Relaxed crystal structures

Mn3Co4Ge (I4/mmm), relaxed in r2SCAN:
{"group": "I4/mmm", "cell": {"a": 5.162, "c": 7.232}, "sites": [["Mn", "2a", 0, 0, 0], ["Mn", "4c", 0, 0.5, 0], ["Co", "8f", 0.25, 0.25, 0.25], ["Ge", "2b", 0, 0, 0.5]]}
